Relaxed point defects in SiB3 (Imma)

Each is one defect in a periodic cell, named by the atoms that it adds and removes. Nearby atoms may have rearranged, and its site needn't be the most stable one. Unless it was free, the lattice is the bulk crystal's, which may come from another functional.

Ru in place of one Si atom (B96RuSi31, charge -2), loosely relaxed in r2SCAN:
128
Lattice="8.3634 0 6.2053 -8.3634 0 6.2053 0 -12.5546 0" pbc="T T T"
Si -0.016 -8.198 0.018
B 0.052 -11.626 1.729
B -0.008 -7.195 1.709
B -0.011 -5.398 1.688
B 0.02 -0.866 1.677
B -1.44 -12.517 2.135
B -1.479 -6.296 2.141
B 1.452 -6.293 2.147
B 1.5 -12.542 2.152
Si -1.935 -3.129 2.7
Si 1.937 -3.142 2.704
B -0.901 -11.136 3.119
B 0.963 -11.147 3.127
B -0.94 -7.683 3.116
B 0.913 -7.684 3.119
B -0.947 -4.859 3.086
B 0.918 -4.856 3.09
Si -4.201 -4.342 3.118
Si 4.179 -4.343 3.111
Si -4.165 -1.948 3.109
B -0.918 -1.41 3.076
B 0.95 -1.414 3.084
Si -1.927 -9.418 3.484
Si 1.936 -9.407 3.492
B -1.479 -6.255 4.066
B 1.446 -6.248 4.067
B -1.445 -0.025 4.064
B 1.483 -0.037 4.072
B 0.019 -11.691 4.521
B -0.014 -7.141 4.523
B -0.016 -5.335 4.494
B 0.014 -0.942 4.487
B -4.165 -11.696 4.779
B 4.185 -11.689 4.779
B -4.203 -7.165 4.788
B 4.157 -7.137 4.78
B -4.196 -5.354 4.817
B 4.168 -5.336 4.815
B -4.166 -0.944 4.811
B 4.2 -0.938 4.812
B -5.661 -6.268 5.246
B -2.734 -6.267 5.244
B 5.626 -6.258 5.242
B 2.698 -6.243 5.242
B -5.627 -0.024 5.239
B -2.702 -0.03 5.236
B 2.732 -0.036 5.244
B 5.658 -0.004 5.239
Si -2.25 -9.422 5.793
Si 2.247 -9.417 5.802
Si -6.208 -9.49 5.879
Si 6.082 -9.395 5.861
B -3.239 -11.153 6.179
B 3.25 -11.152 6.179
B -5.09 -11.139 6.179
B 5.096 -11.114 6.177
Si 0.019 -10.608 6.214
Ru 8.185 -10.504 6.236
Si -0.021 -8.224 6.223
B -5.156 -7.74 6.182
B -3.267 -7.704 6.181
B 3.227 -7.677 6.182
B 5.074 -7.702 6.175
B -5.121 -4.877 6.226
B -3.264 -4.875 6.225
B 3.237 -4.858 6.222
B 5.097 -4.861 6.222
Si -0.022 -4.34 6.194
Si 0.025 -1.944 6.187
B -5.091 -1.422 6.219
B -3.234 -1.423 6.216
B 3.277 -1.42 6.223
B 5.134 -1.402 6.22
Si -2.25 -3.154 6.6
Si -6.112 -3.141 6.602
Si 2.251 -3.13 6.597
Si 6.123 -3.139 6.598
B -5.622 -12.539 7.164
B -2.701 -12.538 7.159
B 2.731 -12.539 7.158
B 5.66 -12.512 7.16
B -5.659 -6.314 7.167
B -2.73 -6.317 7.162
B 2.699 -6.295 7.163
B 5.626 -6.302 7.165
B -4.166 -11.626 7.585
B 4.188 -11.618 7.587
B -4.202 -7.233 7.583
B 4.163 -7.21 7.588
B -4.193 -5.424 7.622
B 4.166 -5.405 7.622
B -4.162 -0.877 7.617
B 4.199 -0.867 7.621
B 0.012 -11.62 7.91
B -0.008 -7.22 7.93
B -0.012 -5.412 7.888
B 0.012 -0.871 7.881
B -1.449 -12.534 8.336
B 1.478 -12.54 8.334
B -1.475 -6.309 8.347
B 1.451 -6.3 8.347
Si -1.935 -3.135 8.905
Si 1.933 -3.14 8.902
B -0.91 -11.135 9.318
B 0.953 -11.141 9.307
Si -4.156 -10.605 9.286
Si 4.188 -10.605 9.289
Si -4.194 -8.228 9.29
Si 4.146 -8.229 9.286
B -0.936 -7.689 9.345
B 0.924 -7.689 9.344
B -0.943 -4.864 9.286
B 0.919 -4.857 9.28
Si -4.162 -1.949 9.319
B -0.92 -1.41 9.287
B 0.944 -1.411 9.285
Si -1.923 -9.417 9.759
Si 1.928 -9.423 9.758
B -1.474 -6.252 10.273
B 1.453 -6.245 10.268
B -1.444 -0.007 10.262
B 1.485 -0.022 10.258
B 0.031 -11.672 10.716
B -0.002 -7.125 10.747
B -0.009 -5.327 10.691
B 0.012 -0.929 10.692
Si -0.002 -4.33 12.395
Si 0.02 -1.935 12.391

Ru in place of one Si atom (B96RuSi31), loosely relaxed in r2SCAN:
128
Lattice="8.3634 0 6.2053 -8.3634 0 6.2053 0 -12.5546 0" pbc="T T T"
Si 0.007 -10.603 0.005
Si -0.005 -8.226 0.007
B 0.006 -11.623 1.698
B 0.009 -7.207 1.7
B 0.004 -5.397 1.679
B 0 -0.88 1.676
B -1.458 -12.534 2.136
B -1.456 -6.296 2.136
B 1.468 -6.275 2.12
B 1.466 -0.001 2.116
Si -1.92 -3.139 2.705
Si 1.939 -3.139 2.694
B 0.946 -11.177 3.088
B -0.92 -11.139 3.109
Si 4.034 -10.599 3.089
Si 4.026 -8.231 3.088
B -0.92 -7.693 3.109
B 0.95 -7.656 3.093
B -0.919 -4.866 3.088
B 0.932 -4.855 3.084
Si -4.174 -4.332 3.121
Si 4.189 -4.33 3.116
Si -4.173 -1.952 3.121
Si 4.178 -1.946 3.116
B -0.92 -1.408 3.086
B 0.931 -1.419 3.08
Si -1.928 -9.414 3.501
Ru 1.934 -9.42 3.676
B -1.455 -6.265 4.068
B 1.474 -6.243 4.067
B -1.455 -0.011 4.068
B 1.476 -0.033 4.063
B 0.023 -11.664 4.51
B 0.021 -7.165 4.512
B 0.008 -5.345 4.493
B 0.009 -0.933 4.491
B -4.175 -11.684 4.784
B 4.174 -11.688 4.784
B -4.179 -7.148 4.786
B 4.172 -7.143 4.781
B -4.175 -5.344 4.811
B 4.182 -5.337 4.818
B -4.173 -0.934 4.811
B 4.183 -0.939 4.819
B -5.642 -6.253 5.233
B -2.714 -6.261 5.243
B 5.643 -6.258 5.235
B -5.64 -0.023 5.23
B -2.712 -0.017 5.243
B 5.644 -0.02 5.236
B 2.722 -6.244 5.254
B 2.723 -0.03 5.253
Si -6.112 -9.415 5.813
Si -2.26 -9.417 5.806
Si 6.102 -9.417 5.779
Si 2.295 -9.415 5.95
B 3.267 -11.164 6.21
B -5.109 -11.146 6.183
B -3.257 -11.141 6.196
B 5.11 -11.144 6.187
Si -0.007 -10.602 6.227
Si -0.019 -8.228 6.226
B -5.111 -7.687 6.186
B -3.259 -7.69 6.196
B 3.266 -7.667 6.208
B 5.108 -7.688 6.184
B -5.103 -4.86 6.213
B -3.247 -4.864 6.218
B 3.259 -4.856 6.228
B 5.118 -4.861 6.219
Si 0.009 -4.333 6.189
Si -0.003 -1.946 6.189
B -5.105 -1.417 6.211
B -3.248 -1.411 6.22
B 3.257 -1.421 6.227
B 5.117 -1.417 6.22
Si -6.11 -3.138 6.595
Si -2.247 -3.138 6.601
Si 2.251 -3.138 6.61
Si 6.12 -3.14 6.607
B -5.643 -12.542 7.152
B -2.722 -12.533 7.175
B 2.724 -12.547 7.182
B 5.65 -12.539 7.165
B -5.641 -6.287 7.155
B -2.721 -6.3 7.173
B 2.724 -6.285 7.182
B 5.652 -6.295 7.164
B -4.191 -11.621 7.602
B 4.194 -11.634 7.605
B -4.19 -7.21 7.602
B 4.195 -7.198 7.604
B -4.179 -5.405 7.62
B 4.193 -5.396 7.628
B -4.183 -0.871 7.62
B 4.19 -0.881 7.628
B -0.002 -11.627 7.917
B -0.001 -7.206 7.919
B 0.001 -5.406 7.888
B -0.003 -0.872 7.888
B -1.466 -12.531 8.346
B 1.463 -12.54 8.347
B -1.465 -6.298 8.345
B 1.464 -6.294 8.348
Si -1.933 -3.138 8.906
Si 1.931 -3.139 8.913
B -0.937 -11.129 9.32
B 0.925 -11.142 9.32
Si 4.193 -10.61 9.293
Si 4.182 -8.222 9.293
B -0.938 -7.703 9.32
B 0.923 -7.688 9.323
B -0.93 -4.865 9.29
B 0.927 -4.862 9.294
B -0.931 -1.413 9.292
B 0.925 -1.415 9.292
Si -1.987 -9.415 9.666
Si 1.931 -9.416 9.697
B -1.466 -6.259 10.266
B 1.461 -6.257 10.27
B -1.465 -0.015 10.267
B 1.462 -0.022 10.268
B -0.001 -11.681 10.721
B -0.005 -7.15 10.722
B -0.003 -5.346 10.696
B -0.003 -0.93 10.696
Si 0.005 -4.33 12.388
Si -0.002 -1.948 12.387

Ru in place of one Si atom (B96RuSi31, charge +2), loosely relaxed in r2SCAN:
128
Lattice="8.3634 0 6.2053 -8.3634 0 6.2053 0 -12.5546 0" pbc="T T T"
Si 0.001 -8.14 0.034
B -0.01 -11.59 1.735
B -0.004 -7.182 1.74
B -0.005 -5.385 1.701
B -0.007 -0.852 1.654
B -1.48 -12.522 2.127
B 1.464 -12.524 2.123
B -1.469 -6.282 2.156
B 1.459 -6.282 2.159
Si -1.941 -3.132 2.703
Si 1.927 -3.132 2.703
B -0.945 -11.121 3.13
B 0.932 -11.119 3.127
Si 4.168 -8.234 3.101
B -0.933 -7.678 3.132
B 0.922 -7.677 3.134
B -0.935 -4.851 3.104
B 0.922 -4.849 3.107
Si -4.188 -4.332 3.127
Si 4.183 -4.337 3.129
Si 4.172 -1.958 3.108
B -0.933 -1.404 3.064
B 0.918 -1.403 3.062
Si -1.939 -9.401 3.507
Si 1.926 -9.401 3.51
B -1.474 -6.254 4.079
B 1.46 -6.254 4.082
B -1.467 -0.02 4.057
B 1.456 -0.021 4.054
B -0.005 -11.682 4.518
B -0.008 -7.141 4.54
B -0.008 -5.341 4.508
B -0.006 -0.927 4.472
B -4.176 -11.699 4.772
B 4.169 -11.699 4.772
B -4.211 -7.159 4.798
B 4.195 -7.157 4.797
B -4.196 -5.352 4.827
B 4.182 -5.349 4.826
B -4.188 -0.944 4.801
B 4.175 -0.945 4.801
B -2.735 -6.271 5.245
B 2.722 -6.269 5.248
B -5.645 -0.021 5.229
B -2.725 -0.036 5.229
B 2.712 -0.033 5.225
B 5.633 -0.025 5.231
B -5.661 -6.254 5.262
B 5.647 -6.257 5.262
Si -2.256 -9.422 5.822
Si 2.245 -9.42 5.82
Si -6.131 -9.481 5.902
Si 6.122 -9.483 5.912
B -5.083 -11.155 6.172
B -3.244 -11.156 6.176
B 3.233 -11.157 6.173
B 5.073 -11.156 6.174
Si -0.001 -10.61 6.207
Si -0.009 -8.227 6.231
B -5.151 -7.692 6.2
B -3.273 -7.706 6.194
B 3.26 -7.708 6.196
B 5.136 -7.693 6.197
B -5.117 -4.864 6.237
B -3.263 -4.876 6.226
B 3.254 -4.877 6.23
B 5.106 -4.864 6.234
Si -0.008 -4.338 6.201
Si -0.002 -1.95 6.171
B -5.12 -1.42 6.208
B -3.265 -1.428 6.207
B 3.249 -1.429 6.205
B 5.106 -1.421 6.211
Si -6.119 -3.138 6.604
Si -2.257 -3.149 6.595
Si 2.246 -3.147 6.59
Si 6.108 -3.142 6.603
B -2.724 -12.552 7.153
B -5.642 -12.53 7.15
B 2.709 -12.549 7.154
B 5.629 -12.533 7.153
B -5.657 -6.294 7.188
B -2.731 -6.317 7.177
B 2.723 -6.313 7.176
B 5.646 -6.297 7.187
B -4.174 -11.631 7.584
B 4.16 -11.634 7.584
B -4.195 -7.218 7.602
B 4.184 -7.221 7.603
B -4.188 -5.413 7.639
B 4.18 -5.415 7.639
B -4.191 -0.882 7.615
B 4.174 -0.883 7.615
B -0.007 -11.633 7.887
B -0.005 -7.228 7.938
B -0.004 -5.416 7.895
B -0.006 -0.88 7.872
B -1.473 -12.552 8.32
B 1.457 -12.552 8.319
B -1.471 -6.3 8.363
B 1.463 -6.301 8.368
Si -1.942 -3.139 8.903
Si 1.931 -3.14 8.904
B -0.937 -11.15 9.283
B 0.923 -11.149 9.283
Si -4.191 -10.621 9.287
Si 4.187 -10.618 9.288
Si 4.173 -8.23 9.305
B -0.932 -4.855 9.291
B 0.921 -4.857 9.292
Si 4.171 -1.954 9.314
B -0.934 -1.42 9.282
B 0.92 -1.42 9.281
B -0.926 -7.688 9.366
B 0.917 -7.69 9.366
Si -1.927 -9.429 9.687
Si 1.918 -9.429 9.685
B -1.469 -6.239 10.277
B 1.456 -6.242 10.279
B -1.475 -0.02 10.255
B 1.462 -0.02 10.255
B -0.007 -11.698 10.64
B -0.004 -5.313 10.703
B -0.007 -0.937 10.688
B -0.006 -7.111 10.753
Ru -0.004 -10.461 12.377
Si -0.002 -4.315 12.406
Si -0.011 -1.942 12.383

Ru in place of one Si atom (B96RuSi31, charge -4), loosely relaxed in r2SCAN:
128
Lattice="8.3634 0 6.2053 -8.3634 0 6.2053 0 -12.5546 0" pbc="T T T"
B 0.086 -11.639 1.687
B -0.014 -7.182 1.714
B -0.016 -5.396 1.698
B 0.041 -0.882 1.689
B -1.417 -12.525 2.132
B -1.489 -6.296 2.148
B 1.444 -6.294 2.157
B 1.517 -0.005 2.158
Si 1.947 -3.153 2.713
Si -1.936 -3.129 2.706
B 0.978 -11.161 3.117
B -0.874 -11.142 3.108
Si -4.129 -10.613 3.091
Si 4.154 -8.231 3.098
B -0.949 -7.683 3.12
B 0.903 -7.692 3.125
B -0.955 -4.856 3.091
B 0.909 -4.858 3.095
Si -4.198 -4.345 3.124
Si 4.182 -4.348 3.112
Si -4.17 -1.944 3.11
Si 4.198 -1.943 3.116
B -0.908 -1.416 3.08
B 0.963 -1.432 3.093
Si -1.92 -9.433 3.47
Si 1.938 -9.411 3.489
B -1.491 -6.261 4.068
B 1.436 -6.247 4.067
B -1.431 -0.027 4.053
B 1.501 -0.042 4.065
B 0.034 -11.699 4.517
B -0.023 -7.143 4.528
B -0.027 -5.336 4.499
B 0.026 -0.947 4.49
B -4.152 -11.703 4.783
B 4.203 -11.691 4.782
B -4.224 -7.174 4.794
B 4.139 -7.127 4.781
B -4.207 -5.362 4.825
B 4.155 -5.331 4.82
B -4.152 -0.951 4.816
B 4.21 -0.94 4.818
B 5.613 -6.25 5.25
B 2.684 -6.233 5.248
B -5.614 -0.038 5.246
B -2.684 -0.037 5.24
B -5.676 -6.269 5.259
B -2.747 -6.277 5.251
B 2.743 -0.035 5.251
B 5.677 -0.01 5.251
Si -2.246 -9.428 5.787
Si 2.244 -9.417 5.801
Si -6.246 -9.528 5.894
Si 6.057 -9.362 5.866
B -3.221 -11.162 6.179
B -5.081 -11.146 6.18
B 3.265 -11.143 6.18
B 5.119 -11.119 6.182
Si 0.041 -10.623 6.215
Ru 8.129 -10.47 6.236
Si -0.041 -8.227 6.227
Si 8.285 -8.174 6.225
B -5.187 -7.746 6.19
B -3.286 -7.725 6.179
B 3.204 -7.668 6.181
B 5.048 -7.693 6.174
B -5.127 -4.879 6.235
B -3.272 -4.89 6.233
B 3.223 -4.851 6.228
B 5.089 -4.861 6.231
Si -0.023 -4.341 6.201
Si -8.345 -1.933 6.192
Si 0.026 -1.933 6.195
B -5.081 -1.428 6.224
B -3.211 -1.432 6.219
B 3.279 -1.415 6.227
B 5.147 -1.41 6.226
Si -2.242 -3.169 6.602
Si -6.108 -3.146 6.611
Si 2.242 -3.123 6.601
Si 6.125 -3.144 6.606
B -5.608 -12.553 7.163
B -2.683 -12.543 7.159
B 2.741 -12.535 7.159
B 5.68 -12.517 7.158
B -5.67 -6.319 7.171
B -2.741 -6.331 7.162
B 2.684 -6.29 7.166
B 5.613 -6.303 7.168
B -4.153 -11.632 7.586
B 4.205 -11.617 7.591
B -4.214 -7.248 7.589
B 4.143 -7.21 7.595
B -4.199 -5.436 7.628
B 4.154 -5.405 7.627
B -4.145 -0.883 7.617
B 4.209 -0.868 7.622
B 0.023 -11.618 7.925
B -0.02 -7.227 7.939
B -0.023 -5.417 7.894
B 0.022 -0.87 7.89
B 1.493 -12.539 8.348
B -1.436 -12.53 8.352
B -1.488 -6.315 8.355
B 1.439 -6.305 8.358
Si -1.936 -3.131 8.906
Si 1.939 -3.147 8.903
B 0.969 -11.151 9.327
B -0.89 -11.135 9.345
Si -4.137 -10.618 9.289
Si 4.097 -8.231 9.293
B -0.955 -4.858 9.286
B 0.912 -4.86 9.283
B -0.911 -1.411 9.29
B 0.955 -1.421 9.284
B -0.951 -7.685 9.356
B 0.904 -7.698 9.359
Si -1.925 -9.418 9.77
Si 1.923 -9.419 9.764
B -1.488 -6.243 10.276
B 1.44 -6.243 10.274
B -1.423 -0.012 10.276
B 1.501 -0.036 10.262
B -0.018 -5.32 10.693
B 0.032 -0.94 10.694
B 0.064 -11.682 10.763
B -0.016 -7.108 10.758
Si 0.004 -4.33 12.403

Ru in place of one Si atom (B96RuSi31, charge -3, atomic moments summing to 0.7 μB), loosely relaxed in r2SCAN:
128
Lattice="8.3634 0 6.2053 -8.3634 0 6.2053 0 -12.5546 0" pbc="T T T"
B 0.064 -11.637 1.717
B -0.013 -7.186 1.711
B -0.014 -5.396 1.691
B 0.03 -0.872 1.683
B -1.431 -12.522 2.135
B -1.486 -6.294 2.143
B 1.447 -6.294 2.15
B 1.508 -12.545 2.153
Si -1.937 -3.129 2.704
Si 1.942 -3.148 2.707
B 0.972 -11.151 3.122
B -0.89 -11.134 3.113
Si -4.151 -10.608 3.084
Si 4.146 -8.224 3.086
B -0.949 -7.681 3.116
B 0.906 -7.689 3.121
B -0.951 -4.855 3.086
B 0.913 -4.858 3.089
Si -4.194 -4.343 3.119
Si 4.177 -4.343 3.109
Si -4.175 -1.943 3.107
B -0.914 -1.412 3.079
B 0.955 -1.423 3.084
Si -1.926 -9.421 3.478
Si 1.937 -9.405 3.485
B -1.487 -6.256 4.063
B 1.441 -6.248 4.065
B -1.439 -0.024 4.057
B 1.491 -0.037 4.066
B 0.027 -11.692 4.517
B -0.02 -7.141 4.523
B -0.023 -5.334 4.493
B 0.02 -0.942 4.486
B -4.158 -11.698 4.779
B 4.195 -11.689 4.779
B -4.213 -7.168 4.79
B 4.15 -7.13 4.778
B -4.201 -5.355 4.819
B 4.161 -5.331 4.816
B -4.161 -0.946 4.811
B 4.203 -0.939 4.812
B -5.668 -6.266 5.249
B -2.74 -6.269 5.247
B 5.621 -6.252 5.243
B 2.692 -6.241 5.243
B -5.62 -0.027 5.242
B -2.694 -0.032 5.236
B 2.737 -0.034 5.247
B 5.667 -0.008 5.242
Si -2.25 -9.423 5.792
Si 2.248 -9.416 5.8
Si -6.213 -9.501 5.873
Si 6.081 -9.387 5.859
B -3.229 -11.157 6.177
B -5.081 -11.139 6.178
B 3.257 -11.145 6.177
B 5.112 -11.118 6.177
Si 0.04 -10.611 6.213
Ru 8.188 -10.48 6.235
Si -0.042 -8.223 6.222
Si 8.321 -8.184 6.226
B -5.173 -7.736 6.183
B -3.274 -7.712 6.179
B 3.221 -7.674 6.18
B 5.065 -7.697 6.172
B -5.125 -4.874 6.227
B -3.269 -4.881 6.227
B 3.23 -4.853 6.223
B 5.093 -4.86 6.225
Si -0.022 -4.341 6.195
Si 0.026 -1.938 6.19
B -5.087 -1.421 6.22
B -3.225 -1.427 6.215
B 3.275 -1.415 6.223
B 5.139 -1.407 6.221
Si -2.246 -3.161 6.597
Si -6.112 -3.141 6.602
Si 2.246 -3.125 6.598
Si 6.122 -3.141 6.598
B -5.614 -12.541 7.162
B -2.692 -12.539 7.156
B 2.735 -12.536 7.155
B 5.671 -12.515 7.155
B -5.667 -6.313 7.165
B -2.736 -6.321 7.16
B 2.693 -6.295 7.163
B 5.621 -6.302 7.162
B -4.156 -11.627 7.585
B 4.198 -11.616 7.586
B -4.21 -7.238 7.583
B 4.155 -7.209 7.589
B -4.197 -5.427 7.623
B 4.161 -5.405 7.622
B -4.153 -0.877 7.615
B 4.203 -0.867 7.619
B 0.018 -11.618 7.915
B -0.014 -7.222 7.931
B -0.017 -5.413 7.888
B 0.017 -0.868 7.884
B -1.443 -12.531 8.341
B 1.485 -12.537 8.339
B -1.482 -6.31 8.349
B 1.446 -6.303 8.35
Si -1.934 -3.132 8.901
Si 1.938 -3.143 8.902
B -0.902 -11.131 9.327
B 0.962 -11.145 9.313
Si -4.132 -10.611 9.288
Si 4.122 -8.229 9.288
B -0.946 -7.685 9.346
B 0.914 -7.695 9.347
B -0.948 -4.858 9.282
B 0.916 -4.86 9.28
Si -4.166 -1.944 9.317
B -0.917 -1.41 9.283
B 0.947 -1.417 9.284
Si -1.928 -9.416 9.757
Si 1.927 -9.421 9.761
B -1.482 -6.245 10.271
B 1.447 -6.245 10.267
B -1.437 -0.012 10.263
B 1.492 -0.025 10.258
B 0.042 -11.682 10.726
B -0.011 -7.115 10.747
B -0.012 -5.323 10.69
B 0.02 -0.935 10.689
Si 0.007 -4.331 12.397
Si 0.004 -1.933 12.392

Ru in place of one Si atom (B96RuSi31, charge -1, atomic moments summing to 0.7 μB), loosely relaxed in r2SCAN:
128
Lattice="8.3634 0 6.2053 -8.3634 0 6.2053 0 -12.5546 0" pbc="T T T"
Si -0.023 -8.204 0.02
B 0.039 -11.628 1.741
B -0.001 -7.195 1.71
B -0.004 -5.399 1.687
B 0.014 -0.865 1.677
B -1.45 -12.523 2.134
B 1.49 -12.539 2.147
B -1.47 -6.295 2.135
B 1.458 -6.291 2.144
Si -1.934 -3.133 2.699
Si 1.935 -3.141 2.702
B -0.913 -11.136 3.12
B 0.954 -11.142 3.129
B -0.93 -7.686 3.115
B 0.92 -7.683 3.119
B -0.939 -4.861 3.086
B 0.922 -4.857 3.09
Si -4.185 -4.339 3.119
Si 4.185 -4.338 3.114
Si -4.181 -1.949 3.112
Si 4.188 -1.949 3.113
B -0.924 -1.411 3.078
B 0.942 -1.414 3.082
Si -1.929 -9.413 3.488
Si 1.938 -9.408 3.493
B -1.472 -6.257 4.066
B 1.452 -6.249 4.068
B -1.453 -0.025 4.064
B 1.475 -0.035 4.073
B 0.012 -11.689 4.523
B -0.008 -7.143 4.524
B -0.011 -5.338 4.494
B 0.008 -0.938 4.485
B -4.166 -11.695 4.778
B 4.18 -11.69 4.777
B -4.197 -7.163 4.786
B 4.161 -7.138 4.78
B -4.19 -5.354 4.817
B 4.171 -5.338 4.815
B -4.173 -0.942 4.811
B 4.193 -0.937 4.811
B -5.653 -6.267 5.245
B -2.729 -6.268 5.24
B 5.63 -6.259 5.24
B 2.705 -6.244 5.241
B -5.631 -0.02 5.237
B -2.708 -0.033 5.235
B 2.726 -0.034 5.24
B 5.65 -0.007 5.239
Si -2.25 -9.422 5.794
Si 2.247 -9.415 5.803
Si -6.194 -9.482 5.87
Si 6.094 -9.403 5.86
B -3.242 -11.153 6.179
B 3.249 -11.152 6.179
B -5.086 -11.136 6.177
B 5.089 -11.118 6.178
Si 0.008 -10.606 6.215
Ru 8.222 -10.503 6.236
Si -0.01 -8.226 6.224
B -5.142 -7.732 6.184
B -3.267 -7.703 6.183
B 3.236 -7.679 6.184
B 5.079 -7.704 6.176
B -5.113 -4.876 6.224
B -3.257 -4.876 6.222
B 3.244 -4.859 6.223
B 5.103 -4.863 6.22
Si -0.003 -4.338 6.193
Si 0.001 -1.944 6.186
B -5.102 -1.418 6.216
B -3.243 -1.422 6.216
B 3.267 -1.42 6.218
B 5.124 -1.406 6.218
Si -2.251 -3.151 6.602
Si -6.109 -3.143 6.603
Si 2.25 -3.134 6.6
Si 6.118 -3.139 6.599
B -5.628 -12.535 7.162
B -2.708 -12.542 7.16
B 2.725 -12.541 7.16
B 5.651 -12.519 7.16
B -5.651 -6.309 7.168
B -2.726 -6.314 7.167
B 2.707 -6.293 7.169
B 5.633 -6.304 7.164
B -4.169 -11.625 7.585
B 4.182 -11.619 7.587
B -4.194 -7.229 7.587
B 4.169 -7.211 7.589
B -4.185 -5.421 7.623
B 4.174 -5.406 7.623
B -4.17 -0.877 7.617
B 4.191 -0.869 7.62
B 0.005 -11.62 7.909
B -0.003 -7.22 7.929
B -0.006 -5.413 7.889
B 0.005 -0.869 7.882
B -1.456 -12.536 8.336
B 1.469 -12.541 8.33
B -1.468 -6.307 8.345
B 1.457 -6.3 8.348
Si -1.932 -3.137 8.903
Si 1.932 -3.139 8.903
B -0.918 -11.134 9.315
B 0.945 -11.137 9.303
Si -4.161 -10.606 9.286
Si 4.18 -10.606 9.288
Si -4.186 -8.228 9.291
Si 4.155 -8.23 9.286
B -0.929 -7.691 9.343
B 0.925 -7.689 9.343
B -0.936 -4.864 9.288
B 0.924 -4.86 9.287
B -0.926 -1.41 9.288
B 0.936 -1.411 9.286
Si -1.928 -9.415 9.759
Si 1.929 -9.421 9.759
B -1.469 -6.253 10.277
B 1.457 -6.248 10.273
B -1.451 -0.01 10.264
B 1.478 -0.018 10.259
B 0.023 -11.673 10.705
B 0 -7.126 10.745
B -0.005 -5.33 10.693
B 0.009 -0.927 10.691
Si 0.003 -4.327 12.394
Si 0.01 -1.937 12.389

Ru in place of one Si atom (B96RuSi31, charge +1, atomic moments summing to 0.8 μB), loosely relaxed in r2SCAN:
128
Lattice="8.3634 0 6.2053 -8.3634 0 6.2053 0 -12.5546 0" pbc="T T T"
Si -0.001 -8.147 0.025
B -0.001 -7.186 1.732
B 0 -5.388 1.695
B -0.003 -0.854 1.659
B -0.004 -11.605 1.75
B -1.475 -12.52 2.127
B 1.469 -12.52 2.124
B -1.464 -6.284 2.149
B 1.463 -6.285 2.152
Si -1.934 -3.132 2.695
Si 1.931 -3.133 2.697
B -0.941 -11.123 3.129
B 0.938 -11.121 3.126
B -0.93 -7.683 3.125
B 0.927 -7.681 3.128
B -0.93 -4.853 3.099
B 0.928 -4.852 3.101
Si -4.18 -4.337 3.124
Si 4.186 -4.338 3.125
Si -4.19 -1.954 3.11
Si 4.176 -1.954 3.11
B -0.93 -1.404 3.067
B 0.926 -1.403 3.065
Si -1.935 -9.401 3.512
Si 1.933 -9.402 3.515
B -1.468 -6.255 4.075
B 1.464 -6.255 4.078
B -1.464 -0.021 4.061
B 1.463 -0.021 4.059
B 0 -11.682 4.519
B -0.003 -7.144 4.533
B -0.003 -5.342 4.503
B 0 -0.926 4.473
B -4.17 -11.696 4.774
B 4.171 -11.697 4.774
B -4.201 -7.157 4.795
B 4.195 -7.157 4.794
B -4.188 -5.348 4.822
B 4.184 -5.35 4.822
B -4.182 -0.942 4.804
B 4.18 -0.943 4.805
B -2.728 -6.268 5.244
B 2.725 -6.268 5.247
B 5.65 -6.255 5.249
B -5.639 -0.017 5.233
B -2.718 -0.035 5.232
B 2.716 -0.033 5.229
B 5.636 -0.021 5.235
B -5.654 -6.253 5.252
Si -2.251 -9.42 5.814
Si 2.25 -9.418 5.81
Si -6.109 -9.472 5.863
Si 6.112 -9.477 5.862
B -3.239 -11.155 6.18
B 3.238 -11.156 6.178
B -5.074 -11.147 6.177
B 5.074 -11.149 6.179
Si 0.005 -10.607 6.209
Si -0.006 -8.224 6.23
B -5.141 -7.691 6.198
B -3.268 -7.702 6.195
B 3.265 -7.703 6.197
B 5.138 -7.694 6.196
B -5.111 -4.865 6.229
B -3.258 -4.874 6.226
B 3.257 -4.874 6.227
B 5.109 -4.865 6.227
Si -0.001 -4.34 6.196
Si 0.002 -1.95 6.174
B -5.114 -1.417 6.212
B -3.258 -1.426 6.21
B 3.253 -1.427 6.209
B 5.11 -1.417 6.213
Si -6.114 -3.138 6.606
Si -2.251 -3.148 6.596
Si 2.25 -3.148 6.595
Si 6.111 -3.141 6.607
B -2.718 -12.551 7.155
B -5.636 -12.529 7.155
B 2.714 -12.548 7.155
B 5.632 -12.532 7.158
B -5.651 -6.293 7.18
B -2.726 -6.31 7.176
B 2.725 -6.308 7.178
B 5.65 -6.296 7.178
B -4.168 -11.629 7.588
B 4.165 -11.63 7.588
B -4.192 -7.218 7.601
B 4.191 -7.218 7.601
B -4.183 -5.412 7.633
B 4.184 -5.412 7.632
B -4.183 -0.879 7.616
B 4.176 -0.879 7.617
B -0.002 -11.631 7.89
B 0 -7.222 7.934
B 0 -5.416 7.892
B -0.001 -0.877 7.875
B -1.465 -12.547 8.321
B 1.461 -12.547 8.321
B -1.466 -6.303 8.352
B 1.466 -6.304 8.354
Si -1.937 -3.14 8.902
Si 1.935 -3.14 8.902
B -0.934 -11.143 9.284
B 0.931 -11.142 9.283
Si -4.179 -10.615 9.288
Si 4.187 -10.615 9.288
Si -4.188 -8.228 9.3
Si 4.175 -8.228 9.3
B -0.929 -4.858 9.288
B 0.927 -4.859 9.29
B -0.931 -1.418 9.283
B 0.927 -1.418 9.282
B -0.926 -7.687 9.351
B 0.923 -7.687 9.352
Si -1.919 -9.423 9.717
Si 1.916 -9.424 9.717
B -1.465 -6.242 10.278
B 1.461 -6.243 10.279
B -1.47 -0.018 10.257
B 1.468 -0.018 10.257
B -0.002 -11.694 10.645
B -0.002 -7.113 10.74
B -0.002 -5.319 10.697
B -0.001 -0.935 10.687
Ru 0.005 -10.478 12.392
Si 0.004 -4.32 12.399
Si -0.007 -1.942 12.384
